Relaxed structures from a DFT study of the gas-phase oxidative addition Ni(CO)3 + CH4 → NiH(CH3)(CO)3

They can include metastable forms and fragments. Learned potentials proposed many of the starting structures.

A free molecule (4 C, 4 H, 1 Ni and 3 O atoms, singlet), relaxed in ωB97X-D3(BJ):
12
pbc="F F F"
Ni -0.549 0.083 0.187
C 1.326 -0.201 -0.452
H 1.416 0.086 -1.51
H 1.607 -1.259 -0.349
H 2.027 0.408 0.139
C -0.153 -0.505 1.871
O 0.099 -0.872 2.915
C -1.233 -1.08 -1.044
O -1.651 -1.805 -1.811
C -0.494 1.871 -0.187
O -0.454 2.98 -0.422
H -1.94 0.294 0.661
